Relaxed structures: Ag(001) on HfO2(100) (polar orthorhombic hafnia structure)

The metal film is strained to fit the substrate, and the learned potential PET-MAD placed it. DFT then relaxed the substrate's upper half and the film's two nearest planes, with the rest of the film rigid.

The interface (52 Ag, 32 Hf and 64 O atoms), relaxed in r2SCAN+rVV10:
148
Lattice="10.0359 0 0 0 10.0897 0 0 0 29.5552" pbc="T T F"
O 0.029 1.264 5.5
O 5.047 1.264 5.5
O 0.029 6.309 5.5
O 5.047 6.309 5.5
O 2.472 3.974 5.725
O 7.49 3.974 5.725
O 2.472 9.019 5.725
O 7.49 9.019 5.725
Hf 1.206 2.541 6.446
Hf 6.223 2.541 6.446
Hf 1.206 7.586 6.446
Hf 6.223 7.586 6.446
Hf 3.811 0.1 6.627
Hf 8.829 0.1 6.627
Hf 3.811 5.145 6.627
Hf 8.829 5.145 6.627
O 2.745 1.667 7.285
O 7.763 1.667 7.285
O 2.745 6.712 7.285
O 7.763 6.712 7.285
O 0.121 3.818 7.59
O 5.139 3.818 7.59
O 0.121 8.863 7.59
O 5.139 8.863 7.59
O 0.131 1.307 8.073
O 5.149 1.307 8.073
O 0.131 6.352 8.073
O 5.149 6.352 8.073
O 2.789 4.288 8.456
O 7.807 4.288 8.456
O 2.789 9.333 8.456
O 7.807 9.333 8.456
Hf 3.814 2.564 9.026
Hf 8.832 2.564 9.026
Hf 3.814 7.609 9.026
Hf 8.832 7.609 9.026
Hf 1.154 0.035 9.335
Hf 6.172 0.035 9.335
Hf 1.154 5.08 9.335
Hf 6.172 5.08 9.335
O 2.147 1.829 9.875
O 7.165 1.829 9.875
O 2.147 6.874 9.875
O 7.165 6.874 9.875
O 4.814 3.781 10.414
O 9.832 3.781 10.414
O 4.814 8.826 10.414
O 9.832 8.826 10.414
O 4.814 1.259 10.576
O 9.832 1.259 10.576
O 4.814 6.303 10.576
O 9.832 6.303 10.576
O 2.159 4.339 11.111
O 7.172 4.338 11.101
O 2.167 9.368 11.086
O 7.176 9.371 11.083
Hf 1.137 2.556 11.647
Hf 6.183 7.589 11.649
Hf 6.149 2.562 11.652
Hf 1.177 7.584 11.65
Hf 8.836 0.027 11.945
Hf 3.828 0.01 11.955
Hf 3.815 5.095 11.971
Hf 8.824 5.091 11.965
O 2.774 1.751 12.519
O 7.788 1.757 12.527
O 2.849 6.852 12.524
O 7.855 6.857 12.499
O 0.103 3.82 12.91
O 5.101 3.808 12.917
O 5.177 8.85 12.923
O 0.167 8.877 12.897
O 0.123 1.29 13.35
O 5.143 1.281 13.342
O 0.159 6.32 13.38
O 5.188 6.303 13.429
O 7.728 4.242 13.742
O 2.803 9.268 13.714
O 7.795 9.27 13.688
O 2.746 4.258 13.771
Hf 3.777 2.596 14.288
Hf 8.814 2.637 14.284
Hf 8.854 7.661 14.293
Hf 3.875 7.657 14.366
Hf 1.218 0.022 14.499
Hf 6.261 0.075 14.522
Hf 1.202 5.1 14.644
Hf 6.188 5.062 14.71
O 2.421 1.484 15.241
O 7.556 6.534 15.229
O 2.375 6.674 15.206
O 7.521 1.471 15.27
O 0.027 8.839 15.435
O 5.11 3.502 15.468
O 0.036 3.667 15.452
O 5.048 8.942 15.488
Ag 4.975 6.161 17.404
Ag 5.707 2.278 17.541
Ag 8.032 0.705 17.562
Ag 1.863 1.542 17.579
Ag 3.378 3.9 17.578
Ag 7.25 4.613 17.644
Ag 8.833 6.902 17.59
Ag 2.629 7.67 17.563
Ag 6.526 8.46 17.562
Ag 4.156 10.032 17.557
Ag 9.548 3.044 17.657
Ag 1.069 5.376 17.659
Ag 0.343 9.287 17.665
Ag 6.093 0.332 19.663
Ag 9.973 1.116 19.696
Ag 3.811 1.895 19.666
Ag 7.637 2.656 19.701
Ag 1.501 3.437 19.722
Ag 5.331 4.226 19.71
Ag 9.181 4.995 19.745
Ag 3.041 5.776 19.713
Ag 6.855 6.558 19.707
Ag 0.699 7.325 19.724
Ag 4.555 8.081 19.67
Ag 8.4 8.874 19.685
Ag 2.266 9.645 19.681
Ag 8.039 0.724 21.847
Ag 1.863 1.5 21.847
Ag 5.723 2.277 21.847
Ag 9.583 3.053 21.847
Ag 3.407 3.829 21.847
Ag 7.267 4.605 21.847
Ag 1.091 5.381 21.847
Ag 4.951 6.157 21.847
Ag 8.811 6.933 21.847
Ag 2.635 7.71 21.847
Ag 6.495 8.486 21.847
Ag 0.319 9.262 21.847
Ag 4.179 10.038 21.847
Ag 6.109 0.336 23.885
Ag 9.969 1.112 23.885
Ag 3.793 1.889 23.885
Ag 7.653 2.665 23.885
Ag 1.477 3.441 23.885
Ag 5.337 4.217 23.885
Ag 9.197 4.993 23.885
Ag 3.021 5.769 23.885
Ag 6.881 6.545 23.885
Ag 0.705 7.322 23.885
Ag 4.565 8.098 23.885
Ag 8.425 8.874 23.885
Ag 2.249 9.65 23.885

The strained film alone (52 Ag atoms), relaxed in r2SCAN+rVV10:
52
Lattice="10.0359 0 0 0 10.0897 0 0 0 29.5552" pbc="T T F"
Ag 8.031 0.716 17.582
Ag 1.864 1.511 17.589
Ag 5.715 2.279 17.574
Ag 9.572 3.047 17.62
Ag 3.389 3.847 17.587
Ag 7.266 4.607 17.611
Ag 1.084 5.381 17.616
Ag 4.952 6.152 17.552
Ag 8.824 6.921 17.593
Ag 2.628 7.701 17.581
Ag 6.507 8.472 17.582
Ag 0.324 9.273 17.627
Ag 4.175 10.035 17.58
Ag 6.104 0.336 19.688
Ag 9.969 1.113 19.698
Ag 3.799 1.89 19.69
Ag 7.649 2.663 19.699
Ag 1.485 3.44 19.709
Ag 5.335 4.219 19.699
Ag 9.193 4.994 19.718
Ag 3.032 5.772 19.699
Ag 6.871 6.548 19.701
Ag 0.705 7.321 19.711
Ag 4.562 8.092 19.691
Ag 8.415 8.872 19.697
Ag 2.253 9.648 19.692
Ag 8.039 0.724 21.847
Ag 1.863 1.5 21.847
Ag 5.723 2.277 21.847
Ag 9.583 3.053 21.847
Ag 3.407 3.829 21.847
Ag 7.267 4.605 21.847
Ag 1.091 5.381 21.847
Ag 4.951 6.157 21.847
Ag 8.811 6.933 21.847
Ag 2.635 7.71 21.847
Ag 6.495 8.486 21.847
Ag 0.319 9.262 21.847
Ag 4.179 10.038 21.847
Ag 6.109 0.336 23.885
Ag 9.969 1.112 23.885
Ag 3.793 1.889 23.885
Ag 7.653 2.665 23.885
Ag 1.477 3.441 23.885
Ag 5.337 4.217 23.885
Ag 9.197 4.993 23.885
Ag 3.021 5.769 23.885
Ag 6.881 6.545 23.885
Ag 0.705 7.322 23.885
Ag 4.565 8.098 23.885
Ag 8.425 8.874 23.885
Ag 2.249 9.65 23.885

The substrate's slab alone (32 Hf and 64 O atoms), relaxed in r2SCAN+rVV10:
96
Lattice="10.0359 0 0 0 10.0897 0 0 0 29.5552" pbc="T T F"
O 0.029 1.264 5.5
O 5.047 1.264 5.5
O 0.029 6.309 5.5
O 5.047 6.309 5.5
O 2.472 3.974 5.725
O 7.49 3.974 5.725
O 2.472 9.019 5.725
O 7.49 9.019 5.725
Hf 1.206 2.541 6.446
Hf 6.223 2.541 6.446
Hf 1.206 7.586 6.446
Hf 6.223 7.586 6.446
Hf 3.811 0.1 6.627
Hf 8.829 0.1 6.627
Hf 3.811 5.145 6.627
Hf 8.829 5.145 6.627
O 2.745 1.667 7.285
O 7.763 1.667 7.285
O 2.745 6.712 7.285
O 7.763 6.712 7.285
O 0.121 3.818 7.59
O 5.139 3.818 7.59
O 0.121 8.863 7.59
O 5.139 8.863 7.59
O 0.131 1.307 8.073
O 5.149 1.307 8.073
O 0.131 6.352 8.073
O 5.149 6.352 8.073
O 2.789 4.288 8.456
O 7.807 4.288 8.456
O 2.789 9.333 8.456
O 7.807 9.333 8.456
Hf 3.814 2.564 9.026
Hf 8.832 2.564 9.026
Hf 3.814 7.609 9.026
Hf 8.832 7.609 9.026
Hf 1.154 0.035 9.335
Hf 6.172 0.035 9.335
Hf 1.154 5.08 9.335
Hf 6.172 5.08 9.335
O 2.147 1.829 9.875
O 7.165 1.829 9.875
O 2.147 6.874 9.875
O 7.165 6.874 9.875
O 4.814 3.781 10.414
O 9.832 3.781 10.414
O 4.814 8.826 10.414
O 9.832 8.826 10.414
O 4.814 1.259 10.576
O 9.832 1.259 10.576
O 4.814 6.303 10.576
O 9.832 6.303 10.576
O 2.162 4.322 11.085
O 7.18 4.322 11.085
O 2.162 9.367 11.085
O 7.18 9.367 11.085
Hf 1.156 2.553 11.652
Hf 6.173 2.553 11.652
Hf 1.156 7.598 11.652
Hf 6.173 7.598 11.652
Hf 3.812 0.032 11.956
Hf 8.83 0.032 11.956
Hf 3.812 5.077 11.956
Hf 8.83 5.077 11.956
O 2.783 1.749 12.531
O 7.801 1.749 12.531
O 2.783 6.794 12.531
O 7.801 6.794 12.531
O 0.133 3.827 12.91
O 5.151 3.827 12.91
O 0.133 8.872 12.91
O 5.151 8.872 12.91
O 0.118 1.291 13.398
O 5.136 1.291 13.398
O 0.118 6.336 13.398
O 5.136 6.336 13.398
O 2.741 4.177 13.69
O 7.758 4.177 13.69
O 2.741 9.222 13.69
O 7.758 9.222 13.69
Hf 3.81 2.615 14.357
Hf 8.828 2.615 14.357
Hf 3.81 7.66 14.357
Hf 8.828 7.66 14.357
Hf 1.206 0.012 14.536
Hf 6.223 0.012 14.536
Hf 1.206 5.057 14.536
Hf 6.223 5.057 14.536
O 2.475 1.442 15.259
O 7.493 1.442 15.259
O 2.475 6.487 15.259
O 7.493 6.487 15.259
O 0.027 3.782 15.482
O 5.045 3.782 15.482
O 0.027 8.827 15.482
O 5.045 8.827 15.482

The strained film alone (52 Ag atoms), relaxed in r2SCAN+rVV10:
52
Lattice="10.0359 0 0 0 10.0897 0 0 0 29.5552" pbc="T T F"
Ag 8.036 0.743 17.504
Ag 1.86 1.519 17.504
Ag 5.72 2.295 17.504
Ag 9.58 3.071 17.504
Ag 3.404 3.847 17.504
Ag 7.264 4.623 17.504
Ag 1.088 5.399 17.504
Ag 4.948 6.176 17.504
Ag 8.808 6.952 17.504
Ag 2.632 7.728 17.504
Ag 6.492 8.504 17.504
Ag 0.316 9.28 17.504
Ag 4.176 10.056 17.504
Ag 6.106 0.354 19.63
Ag 9.966 1.13 19.63
Ag 3.791 1.906 19.63
Ag 7.65 2.682 19.63
Ag 1.475 3.459 19.63
Ag 5.334 4.235 19.63
Ag 9.194 5.011 19.63
Ag 3.019 5.787 19.63
Ag 6.878 6.563 19.63
Ag 0.703 7.339 19.63
Ag 4.563 8.115 19.63
Ag 8.422 8.892 19.63
Ag 2.247 9.668 19.63
Ag 8.038 0.742 21.801
Ag 1.862 1.518 21.801
Ag 5.722 2.294 21.801
Ag 9.582 3.07 21.801
Ag 3.406 3.846 21.801
Ag 7.266 4.623 21.801
Ag 1.09 5.399 21.801
Ag 4.95 6.175 21.801
Ag 8.81 6.951 21.801
Ag 2.634 7.727 21.801
Ag 6.494 8.503 21.801
Ag 0.318 9.28 21.801
Ag 4.178 10.056 21.801
Ag 6.108 0.354 23.839
Ag 9.968 1.13 23.839
Ag 3.792 1.906 23.839
Ag 7.652 2.682 23.839
Ag 1.476 3.458 23.839
Ag 5.336 4.235 23.839
Ag 9.196 5.011 23.839
Ag 3.02 5.787 23.839
Ag 6.88 6.563 23.839
Ag 0.704 7.339 23.839
Ag 4.564 8.115 23.839
Ag 8.424 8.891 23.839
Ag 2.248 9.668 23.839
